Relaxed structures: Fm-3m MgO(100) on P4/nmm AgLaOS(001)

2 cells of MgO(100) on 1 of AgLaOS(001), with [010] along [100]; the film is strained by −3.2% and −3.2% in the plane and +2.1% along its normal. The learned potential PET-MAD placed the film on the substrate, for up to three pairs of terminations. DFT then relaxed up to 6 Å on each side of the interface, with the rest of the substrate held and the rest of the film rigid, and the same atoms of each slab alone.

The interface (4 Ag, 4 La, 18 Mg, 22 O and 4 S atoms), relaxed in r2SCAN+rVV10:
52
Lattice="4.0521 0 0 0 4.0521 0 0 0 50.4" pbc="T T F"
Ag 0.002 4.048 6.879
S 4.042 2.021 8.082
La 2.024 4.052 9.731
O 2.026 2.026 10.948
O 4.051 4.051 10.922
La 0 2.026 12.177
S 2.026 0 13.712
Ag 0 0 15.45
Ag 2.026 2.026 15.45
S 0 2.026 17.188
La 2.026 0 18.724
O 0.002 0.001 19.94
O 2.028 2.028 19.966
La 0.002 2.029 21.181
S 2.028 4.051 22.792
Ag 2.037 2.025 24.052
Mg 2.042 0.008 26.402
O 2.042 2.034 26.435
O 0.016 0.008 26.467
Mg 0.015 2.034 26.484
Mg 0.016 0.008 28.587
O 2.042 0.008 28.597
O 0.016 2.034 28.598
Mg 2.042 2.034 28.612
O 0.016 0.009 30.739
Mg 2.042 0.009 30.737
Mg 0.016 2.035 30.741
O 2.042 2.035 30.738
Mg 0.016 0.009 32.879
O 2.042 0.009 32.879
O 0.016 2.035 32.879
Mg 2.042 2.035 32.879
O 0.016 0.009 35.014
Mg 2.042 0.009 35.014
Mg 0.016 2.035 35.014
O 2.042 2.035 35.014
Mg 0.016 0.009 37.15
O 2.042 0.009 37.15
O 0.016 2.035 37.15
Mg 2.042 2.035 37.15
O 0.015 0.007 39.268
Mg 2.042 0.007 39.289
Mg 0.015 2.033 39.289
O 2.041 2.034 39.268
Mg 0.015 0.006 41.42
O 2.041 0.006 41.4
O 0.014 2.032 41.4
Mg 2.041 2.032 41.42
Mg 2.041 0.005 43.548
Mg 0.015 2.031 43.548
O 0.015 0.005 43.558
O 2.041 2.031 43.558

The strained slab of Fm-3m MgO(100) alone (18 Mg and 18 O atoms), relaxed in r2SCAN+rVV10:
36
Lattice="4.0521 0 0 0 4.0521 0 0 0 30.24" pbc="T T F"
O 0.018 0.011 6.532
O 2.044 2.037 6.532
Mg 2.044 0.011 6.569
Mg 0.018 2.037 6.569
Mg 0.018 0.011 8.694
O 2.044 0.011 8.7
O 0.018 2.037 8.7
Mg 2.044 2.037 8.694
O 0.018 0.011 10.842
Mg 2.044 0.011 10.842
Mg 0.018 2.038 10.842
O 2.044 2.038 10.842
Mg 0.018 0.012 12.985
O 2.045 0.012 12.985
O 0.018 2.038 12.985
Mg 2.045 2.038 12.985
O 0.018 0.012 15.12
Mg 2.045 0.012 15.12
Mg 0.018 2.038 15.12
O 2.045 2.038 15.12
Mg 0.018 0.012 17.256
O 2.045 0.012 17.256
O 0.018 2.038 17.256
Mg 2.045 2.038 17.256
O 0.017 0.011 19.374
Mg 2.044 0.01 19.394
Mg 0.018 2.036 19.394
O 2.043 2.037 19.374
Mg 0.017 0.009 21.525
O 2.043 0.009 21.505
O 0.017 2.035 21.505
Mg 2.043 2.035 21.525
O 0.017 0.008 23.663
Mg 2.043 0.008 23.654
Mg 0.017 2.034 23.654
O 2.043 2.034 23.663
